Relaxed structures from a DFT study of Ag at the Σ5 (310)[001] symmetric tilt grain boundary in fcc Rh

They can include metastable forms and reference structures, such as a clean host or a free molecule. Learned potentials proposed many of the starting structures, and made any amorphous part.

A periodic cell (AgRh151), relaxed in r2SCAN with the first 24 atoms held:
152
Lattice="7.6012 6.0093 0 -7.6012 6.0093 0 0 0 23.541" pbc="T T T"
Rh -1.9 2.79 0.584
Rh 1.9 2.79 0.584
Rh -1.9 8.799 0.584
Rh 1.9 8.799 0.584
Rh 0 0.885 0.99
Rh -3.801 6.894 0.99
Rh 0 6.894 0.99
Rh 3.801 6.894 0.99
Rh -5.701 5.105 1.767
Rh -1.9 5.105 1.767
Rh 1.9 5.105 1.767
Rh 5.701 5.105 1.767
Rh -1.9 2.1 21.774
Rh 1.9 2.1 21.774
Rh -1.9 8.109 21.774
Rh 1.9 8.109 21.774
Rh -3.8 3.89 22.551
Rh 0 3.889 22.551
Rh 3.8 3.89 22.551
Rh 0 9.899 22.551
Rh -5.701 5.795 22.957
Rh -1.9 5.795 22.957
Rh 1.9 5.794 22.957
Rh 5.701 5.795 22.957
Rh -3.8 3.3 2.263
Rh -0.001 3.3 2.264
Rh 3.801 3.301 2.266
Rh 0 9.31 2.266
Rh 1.901 7.514 2.849
Rh -1.899 1.503 2.855
Rh 1.901 1.505 2.85
Rh -1.899 7.515 2.851
Rh -3.8 5.701 3.48
Rh -0.002 5.701 3.48
Rh 3.8 5.701 3.48
Rh -0.001 11.71 3.479
Rh -1.901 3.896 4.106
Rh 1.898 3.898 4.105
Rh -1.901 9.902 4.109
Rh 1.901 9.907 4.105
Rh 0.003 2.105 4.685
Rh -3.802 8.11 4.683
Rh 0 8.11 4.683
Rh 3.797 8.114 4.686
Rh -5.702 6.318 5.259
Rh -1.902 6.322 5.261
Rh 1.899 6.318 5.258
Rh 5.7 6.323 5.254
Rh -3.8 4.514 5.881
Rh -0.004 4.514 5.881
Rh 3.798 4.511 5.881
Rh -0.002 10.52 5.88
Rh -1.903 2.713 6.506
Rh 1.888 2.7 6.494
Rh -1.904 8.718 6.521
Rh 1.907 8.709 6.492
Rh -0.005 0.916 7.076
Rh -3.802 6.92 7.08
Rh -0.007 6.921 7.081
Rh 3.798 6.926 7.075
Rh 5.697 5.14 7.62
Rh -5.706 5.13 7.657
Rh -1.903 5.127 7.666
Rh 1.897 5.131 7.657
Rh -3.808 3.324 8.286
Rh 0.001 3.324 8.287
Rh 3.761 3.309 8.26
Rh 0.032 9.32 8.26
Rh -1.905 1.508 8.911
Rh 1.907 1.511 8.917
Rh -1.905 7.487 8.902
Rh 1.884 7.521 8.916
Rh -3.808 5.714 9.511
Rh 0 5.714 9.511
Rh 3.773 5.774 9.482
Rh 0.02 11.784 9.483
Rh -1.905 3.913 10.008
Rh 1.92 3.918 10.001
Ag -1.906 9.947 10.026
Rh 1.874 9.927 10
Rh 0.011 2.148 10.776
Rh -3.841 8.081 10.813
Rh 0.034 8.081 10.811
Rh 3.785 8.157 10.774
Rh -5.71 6.221 11.197
Rh -1.904 6.231 11.193
Rh 1.902 6.221 11.197
Rh 5.697 6.298 11.197
Rh -1.904 3.196 12.358
Rh 1.891 3.217 12.361
Rh -1.903 9.161 12.405
Rh 1.902 9.227 12.36
Rh -3.8 5.107 12.765
Rh -0.014 5.107 12.764
Rh 3.808 5.099 12.75
Rh -0.021 11.107 12.75
Rh -5.712 6.9 13.545
Rh 1.902 6.899 13.545
Rh -1.905 6.878 13.566
Rh 5.697 6.897 13.56
Rh -0.005 2.693 14.047
Rh 3.797 8.702 14.048
Rh -3.817 8.701 14.053
Rh 0.009 8.701 14.053
Rh -1.905 4.484 14.631
Rh 1.896 4.492 14.63
Rh -1.905 10.493 14.634
Rh 1.895 10.502 14.629
Rh -0.006 0.295 15.261
Rh -3.809 6.303 15.262
Rh 0.002 6.303 15.262
Rh 3.8 6.304 15.261
Rh -1.901 2.102 15.894
Rh 1.896 2.101 15.889
Rh -1.902 8.113 15.89
Rh 1.902 8.111 15.889
Rh -3.804 3.898 16.464
Rh -0.002 3.899 16.464
Rh 3.796 3.899 16.464
Rh 0.001 9.909 16.464
Rh -5.705 5.69 17.041
Rh -1.904 5.691 17.038
Rh 1.898 5.691 17.041
Rh 5.697 5.689 17.041
Rh -0.003 1.492 17.663
Rh -3.804 7.502 17.661
Rh -0.002 7.501 17.661
Rh 3.799 7.501 17.662
Rh -1.902 3.303 18.284
Rh 1.899 3.303 18.284
Rh -1.902 9.312 18.282
Rh 1.899 9.313 18.284
Rh -3.803 5.096 18.86
Rh -0.003 5.095 18.86
Rh 3.799 5.095 18.861
Rh -0.003 11.104 18.861
Rh -5.704 6.891 19.435
Rh -1.904 6.891 19.433
Rh 1.896 6.891 19.434
Rh 5.697 6.892 19.436
Rh -0.002 2.688 20.061
Rh -3.802 8.697 20.062
Rh -0.002 8.697 20.062
Rh 3.798 8.698 20.062
Rh -1.901 4.505 20.69
Rh 1.9 4.505 20.691
Rh -1.901 10.514 20.691
Rh 1.9 10.514 20.691
Rh -0.001 0.292 21.276
Rh -3.801 6.301 21.276
Rh -0.001 6.301 21.275
Rh 3.8 6.301 21.276

A slab (AgRh151), relaxed in r2SCAN with the first 24 atoms held:
152
Lattice="7.6012 6.0093 0 -7.6012 6.0093 0 0 0 35.29" pbc="T T F"
Rh -1.902 2.07 15.888
Rh 1.899 2.069 15.888
Rh -1.902 8.079 15.888
Rh 1.899 8.079 15.888
Rh -3.802 3.863 16.633
Rh -0.002 3.863 16.633
Rh 3.799 3.863 16.633
Rh -0.002 9.872 16.633
Rh -5.702 5.768 17.058
Rh -1.902 5.768 17.058
Rh 1.899 5.768 17.058
Rh 5.699 5.768 17.058
Rh -1.902 2.848 18.229
Rh 1.899 2.848 18.229
Rh -1.902 8.857 18.229
Rh 1.899 8.857 18.229
Rh -0.002 0.94 18.611
Rh -3.802 6.949 18.611
Rh -0.002 6.949 18.611
Rh 3.799 6.949 18.611
Rh -5.702 5.164 19.42
Rh -1.902 5.164 19.42
Rh 1.899 5.164 19.42
Rh 5.699 5.164 19.42
Rh -1.906 3.291 6.494
Rh 1.895 3.291 6.494
Rh -1.906 9.301 6.494
Rh 1.895 9.301 6.494
Rh -3.805 5.057 7.042
Rh -0.005 5.057 7.042
Rh 3.796 5.057 7.042
Rh -0.005 11.066 7.042
Rh -5.705 6.87 7.572
Rh -1.905 6.87 7.572
Rh 1.896 6.87 7.572
Rh 5.697 6.87 7.572
Rh -0.005 2.652 8.119
Rh -3.806 8.661 8.118
Rh -0.005 8.661 8.118
Rh 3.795 8.661 8.118
Rh -1.906 4.494 8.758
Rh 1.895 4.494 8.758
Rh -1.906 10.503 8.758
Rh 1.895 10.503 8.758
Rh -0.004 0.302 9.364
Rh -3.805 6.311 9.364
Rh -0.004 6.312 9.364
Rh 3.797 6.311 9.364
Rh -1.904 2.077 9.946
Rh 1.897 2.077 9.946
Rh -1.904 8.086 9.945
Rh 1.897 8.086 9.946
Rh -3.805 3.882 10.555
Rh -0.004 3.882 10.555
Rh 3.797 3.882 10.555
Rh -0.004 9.891 10.555
Rh -5.704 5.674 11.14
Rh -1.903 5.674 11.14
Rh 1.897 5.674 11.14
Rh 5.698 5.674 11.14
Rh -0.003 1.472 11.761
Rh -3.804 7.481 11.761
Rh -0.003 7.481 11.761
Rh 3.797 7.481 11.761
Rh -1.903 3.264 12.36
Rh 1.898 3.264 12.36
Rh -1.903 9.273 12.36
Rh 1.898 9.273 12.36
Rh -3.803 5.068 12.95
Rh -0.003 5.068 12.95
Rh 3.798 5.068 12.95
Rh -0.003 11.077 12.95
Rh -5.704 6.869 13.543
Rh -1.904 6.869 13.543
Rh 1.897 6.869 13.543
Rh 5.698 6.869 13.543
Rh -0.003 2.662 14.161
Rh -3.803 8.672 14.161
Rh -0.003 8.672 14.161
Rh 3.798 8.671 14.161
Rh -1.902 4.474 14.778
Rh 1.899 4.473 14.779
Rh -1.902 10.483 14.778
Rh 1.899 10.483 14.779
Rh -0.001 0.261 15.371
Rh -3.802 6.271 15.371
Rh -0.001 6.271 15.371
Rh 3.799 6.27 15.371
Rh -3.802 3.356 19.916
Rh -0.001 3.356 19.915
Rh 3.8 3.354 19.919
Rh -0.001 9.363 19.918
Rh -1.902 1.558 20.496
Rh 1.898 1.559 20.496
Rh -1.902 7.57 20.497
Rh 1.899 7.568 20.496
Rh -3.803 5.758 21.125
Rh -0.003 5.758 21.125
Rh 3.8 5.755 21.128
Rh -0.005 11.765 21.127
Rh -1.904 3.952 21.745
Rh 1.896 3.952 21.746
Rh 1.897 9.961 21.746
Rh -1.904 9.956 21.765
Rh -0.002 2.151 22.331
Rh -3.804 8.16 22.334
Rh -0.001 8.16 22.333
Rh 3.797 8.16 22.331
Rh -5.701 6.362 22.921
Rh -1.903 6.36 22.922
Rh 1.895 6.362 22.921
Rh 5.698 6.359 22.922
Rh -3.802 4.566 23.523
Rh -0.005 4.566 23.523
Rh 3.789 4.568 23.534
Rh 0.006 10.578 23.534
Rh -1.903 2.757 24.14
Rh 1.899 2.757 24.146
Rh -1.903 8.766 24.148
Rh 1.895 8.767 24.147
Rh -0.001 0.968 24.727
Rh -3.797 6.974 24.737
Rh -0.011 6.974 24.737
Rh 3.794 6.977 24.727
Rh -5.698 5.174 25.333
Rh 1.892 5.175 25.332
Rh 5.697 5.175 25.338
Rh -1.904 5.178 25.351
Rh -3.8 3.399 25.917
Rh -0.008 3.399 25.917
Rh 3.798 3.393 25.925
Rh -0.005 9.403 25.925
Rh -1.905 1.562 26.518
Rh 1.895 1.578 26.523
Rh -1.905 7.592 26.549
Rh 1.895 7.587 26.523
Rh 3.796 5.741 27.164
Rh -3.801 5.751 27.161
Rh -0.012 5.751 27.161
Rh -0.006 11.75 27.165
Rh -1.905 3.91 27.671
Rh 1.877 3.961 27.709
Rh -1.903 9.956 27.707
Rh 1.913 9.969 27.709
Rh 0 2.132 28.238
Rh 3.791 8.142 28.239
Rh -3.841 8.18 28.246
Rh 0.03 8.181 28.247
Rh -5.697 6.384 28.782
Rh 1.887 6.384 28.782
Rh 5.696 6.383 28.792
Ag -1.906 6.343 29.102

A slab (AgRh152), relaxed in r2SCAN with the first 24 atoms held:
153
Lattice="7.6012 6.0093 0 -7.6012 6.0093 0 0 0 35.29" pbc="T T F"
Rh -1.902 2.07 15.888
Rh 1.899 2.069 15.888
Rh -1.902 8.079 15.888
Rh 1.899 8.079 15.888
Rh -3.802 3.863 16.633
Rh -0.002 3.863 16.633
Rh 3.799 3.863 16.633
Rh -0.002 9.872 16.633
Rh -5.702 5.768 17.058
Rh -1.902 5.768 17.058
Rh 1.899 5.768 17.058
Rh 5.699 5.768 17.058
Rh -1.902 2.848 18.229
Rh 1.899 2.848 18.229
Rh -1.902 8.857 18.229
Rh 1.899 8.857 18.229
Rh -0.002 0.94 18.611
Rh -3.802 6.949 18.611
Rh -0.002 6.949 18.611
Rh 3.799 6.949 18.611
Rh -5.702 5.164 19.42
Rh -1.902 5.164 19.42
Rh 1.899 5.164 19.42
Rh 5.699 5.164 19.42
Rh -1.905 3.291 6.494
Rh 1.895 3.291 6.494
Rh -1.906 9.3 6.494
Rh 1.895 9.3 6.494
Rh -3.805 5.057 7.042
Rh -0.005 5.057 7.042
Rh 3.796 5.057 7.042
Rh -0.005 11.066 7.042
Rh -5.705 6.87 7.573
Rh -1.905 6.87 7.572
Rh 1.896 6.87 7.573
Rh 5.697 6.87 7.572
Rh -0.005 2.652 8.119
Rh -3.806 8.661 8.119
Rh -0.006 8.661 8.119
Rh 3.795 8.661 8.119
Rh -1.906 4.494 8.758
Rh 1.895 4.494 8.758
Rh -1.906 10.503 8.758
Rh 1.895 10.503 8.758
Rh -0.004 0.302 9.365
Rh -3.804 6.311 9.365
Rh -0.004 6.311 9.365
Rh 3.797 6.311 9.365
Rh -1.904 2.077 9.946
Rh 1.897 2.077 9.946
Rh -1.904 8.086 9.946
Rh 1.897 8.086 9.946
Rh -3.805 3.882 10.555
Rh -0.004 3.882 10.555
Rh 3.797 3.882 10.555
Rh -0.004 9.891 10.555
Rh -5.704 5.674 11.141
Rh -1.903 5.674 11.141
Rh 1.897 5.674 11.141
Rh 5.698 5.674 11.141
Rh -0.003 1.472 11.761
Rh -3.804 7.481 11.761
Rh -0.003 7.481 11.761
Rh 3.797 7.481 11.761
Rh -1.903 3.264 12.361
Rh 1.898 3.264 12.361
Rh -1.903 9.273 12.361
Rh 1.898 9.273 12.361
Rh -3.804 5.068 12.95
Rh -0.003 5.068 12.95
Rh 3.798 5.068 12.95
Rh -0.003 11.077 12.95
Rh -5.704 6.869 13.543
Rh -1.904 6.869 13.543
Rh 1.897 6.869 13.543
Rh 5.698 6.869 13.543
Rh -0.003 2.662 14.161
Rh -3.803 8.672 14.161
Rh -0.003 8.672 14.161
Rh 3.798 8.672 14.161
Rh -1.902 4.474 14.779
Rh 1.899 4.473 14.779
Rh -1.902 10.483 14.779
Rh 1.898 10.483 14.779
Rh -0.001 0.261 15.371
Rh -3.802 6.271 15.371
Rh -0.001 6.271 15.372
Rh 3.8 6.271 15.371
Rh -3.802 3.354 19.918
Rh -0.001 3.355 19.917
Rh 3.8 3.354 19.917
Rh -0.001 9.367 19.912
Rh -1.901 1.559 20.497
Rh 1.899 1.559 20.497
Rh -1.9 7.567 20.498
Rh 1.897 7.567 20.498
Rh -3.804 5.757 21.128
Rh -0.003 5.755 21.128
Rh 3.799 5.757 21.128
Rh -0.003 11.767 21.125
Rh -1.903 3.951 21.749
Rh 1.896 3.951 21.748
Rh -1.903 9.959 21.749
Rh 1.896 9.959 21.749
Rh -0.003 2.15 22.334
Rh -3.805 8.16 22.333
Rh -0.003 8.159 22.328
Rh 3.799 8.16 22.333
Rh -5.704 6.359 22.925
Rh -1.904 6.359 22.922
Rh 1.899 6.359 22.922
Rh 5.699 6.359 22.925
Rh -3.805 4.563 23.527
Rh -0.003 4.564 23.53
Rh 3.799 4.563 23.527
Rh -0.003 10.577 23.525
Rh -1.902 2.757 24.149
Rh 1.896 2.757 24.15
Rh -1.9 8.767 24.14
Rh 1.894 8.767 24.14
Rh -0.004 0.966 24.735
Rh -3.805 6.975 24.729
Rh -0.004 6.974 24.734
Rh 3.796 6.975 24.729
Rh -5.706 5.17 25.34
Rh -1.905 5.169 25.337
Rh 1.898 5.17 25.338
Rh 5.698 5.169 25.34
Rh -3.802 3.396 25.925
Rh -0.004 3.394 25.932
Rh 3.794 3.396 25.925
Rh -0.003 9.4 25.922
Rh -1.907 1.576 26.532
Rh 1.896 1.576 26.532
Rh -1.909 7.593 26.522
Rh 1.9 7.594 26.522
Rh -0.005 5.777 27.127
Rh -3.803 5.747 27.166
Rh 3.792 5.747 27.166
Rh -0.006 11.751 27.169
Rh -1.933 3.946 27.728
Rh 1.923 3.945 27.727
Rh -1.905 9.965 27.715
Rh 1.895 9.965 27.715
Rh -3.795 8.142 28.245
Rh 3.786 8.143 28.246
Rh -0.005 8.157 28.242
Rh -0.005 2.115 28.254
Rh -5.701 6.375 28.798
Rh -1.914 6.405 28.814
Rh 1.904 6.404 28.814
Rh 5.69 6.374 28.797
Ag -0.005 4.529 29.643

A slab (AgRh151), relaxed in r2SCAN with the first 24 atoms held:
152
Lattice="7.6012 6.0093 0 -7.6012 6.0093 0 0 0 35.29" pbc="T T F"
Rh -1.902 2.07 15.888
Rh 1.899 2.069 15.888
Rh -1.902 8.079 15.888
Rh 1.899 8.079 15.888
Rh -3.802 3.863 16.633
Rh -0.002 3.863 16.633
Rh 3.799 3.863 16.633
Rh -0.002 9.872 16.633
Rh -5.702 5.768 17.058
Rh -1.902 5.768 17.058
Rh 1.899 5.768 17.058
Rh 5.699 5.768 17.058
Rh -1.902 2.848 18.229
Rh 1.899 2.848 18.229
Rh -1.902 8.857 18.229
Rh 1.899 8.857 18.229
Rh -0.002 0.94 18.611
Rh -3.802 6.949 18.611
Rh -0.002 6.949 18.611
Rh 3.799 6.949 18.611
Rh -5.702 5.164 19.42
Rh -1.902 5.164 19.42
Rh 1.899 5.164 19.42
Rh 5.699 5.164 19.42
Rh -1.906 3.29 6.495
Rh 1.895 3.29 6.495
Rh -1.906 9.299 6.495
Rh 1.895 9.299 6.495
Rh -3.805 5.055 7.043
Rh -0.005 5.055 7.043
Rh 3.796 5.055 7.043
Rh -0.005 11.065 7.043
Rh -5.705 6.868 7.573
Rh -1.905 6.868 7.573
Rh 1.896 6.868 7.573
Rh 5.697 6.868 7.573
Rh -0.006 2.65 8.12
Rh -3.806 8.66 8.12
Rh -0.006 8.66 8.12
Rh 3.795 8.66 8.12
Rh -1.906 4.492 8.759
Rh 1.895 4.492 8.759
Rh -1.906 10.502 8.759
Rh 1.895 10.502 8.759
Rh -0.004 0.301 9.365
Rh -3.805 6.31 9.365
Rh -0.004 6.31 9.365
Rh 3.797 6.31 9.365
Rh -1.904 2.076 9.947
Rh 1.897 2.076 9.947
Rh -1.904 8.085 9.947
Rh 1.897 8.085 9.947
Rh -3.805 3.881 10.556
Rh -0.004 3.881 10.556
Rh 3.797 3.881 10.556
Rh -0.004 9.89 10.556
Rh -5.704 5.673 11.141
Rh -1.903 5.673 11.141
Rh 1.897 5.673 11.141
Rh 5.698 5.673 11.141
Rh -0.003 1.471 11.762
Rh -3.804 7.48 11.762
Rh -0.003 7.48 11.762
Rh 3.797 7.48 11.762
Rh -1.903 3.263 12.361
Rh 1.898 3.263 12.361
Rh -1.903 9.273 12.361
Rh 1.898 9.273 12.361
Rh -3.804 5.067 12.951
Rh -0.003 5.067 12.951
Rh 3.798 5.067 12.951
Rh -0.003 11.077 12.951
Rh -5.704 6.868 13.543
Rh -1.904 6.868 13.543
Rh 1.897 6.868 13.543
Rh 5.698 6.868 13.543
Rh -0.003 2.662 14.162
Rh -3.804 8.671 14.162
Rh -0.003 8.671 14.162
Rh 3.798 8.671 14.161
Rh -1.902 4.473 14.779
Rh 1.899 4.473 14.779
Rh -1.902 10.482 14.779
Rh 1.899 10.482 14.779
Rh -0.001 0.261 15.372
Rh -3.802 6.271 15.371
Rh -0.001 6.271 15.372
Rh 3.799 6.27 15.372
Rh -3.802 3.355 19.915
Rh -0.001 3.356 19.915
Rh 3.8 3.355 19.918
Rh -0.001 9.365 19.915
Rh -1.901 1.557 20.496
Rh 1.9 1.56 20.497
Rh -1.903 7.569 20.497
Rh 1.898 7.566 20.496
Rh -3.804 5.758 21.125
Rh -0.005 5.756 21.125
Rh 3.798 5.754 21.137
Rh -0.001 11.765 21.126
Rh -1.904 3.951 21.745
Rh 1.896 3.952 21.75
Rh -1.903 9.961 21.75
Rh 1.898 9.96 21.745
Rh 0.002 2.152 22.328
Rh -3.804 8.158 22.338
Rh -0.007 8.162 22.329
Rh 3.798 8.159 22.328
Rh -5.7 6.358 22.925
Rh -1.906 6.358 22.925
Rh 1.888 6.362 22.929
Rh 5.708 6.362 22.929
Rh -3.804 4.566 23.524
Rh -0.004 4.562 23.524
Rh 3.797 4.563 23.524
Rh -0.003 10.572 23.525
Rh -1.904 2.76 24.138
Rh 1.898 8.77 24.139
Rh 1.903 2.752 24.154
Rh -1.91 8.761 24.154
Rh -0.001 0.968 24.72
Rh -0.005 6.978 24.72
Rh 3.796 6.979 24.727
Rh -3.805 6.978 24.756
Rh -5.699 5.175 25.341
Rh -1.91 5.175 25.341
Rh 1.899 5.166 25.333
Rh 5.695 5.165 25.333
Rh -3.804 3.393 25.918
Rh -0.007 3.39 25.913
Rh 3.796 3.385 25.941
Rh -0.002 9.399 25.912
Rh -1.912 1.571 26.512
Rh 1.902 7.58 26.512
Rh 1.899 1.572 26.553
Rh -1.909 7.581 26.553
Rh -0.004 5.754 27.145
Rh -0.01 11.762 27.145
Rh -3.805 5.738 27.181
Rh 3.797 5.731 27.163
Rh -1.909 3.94 27.709
Rh 1.838 3.989 27.696
Rh -1.848 9.997 27.696
Rh 1.899 9.95 27.71
Rh -0.011 2.136 28.232
Rh 0.003 8.146 28.232
Rh 3.795 8.144 28.236
Ag -3.807 8.268 28.581
Rh -5.765 6.312 28.791
Rh -1.847 6.315 28.793
Rh 1.889 6.405 28.792
Rh 5.704 6.405 28.794
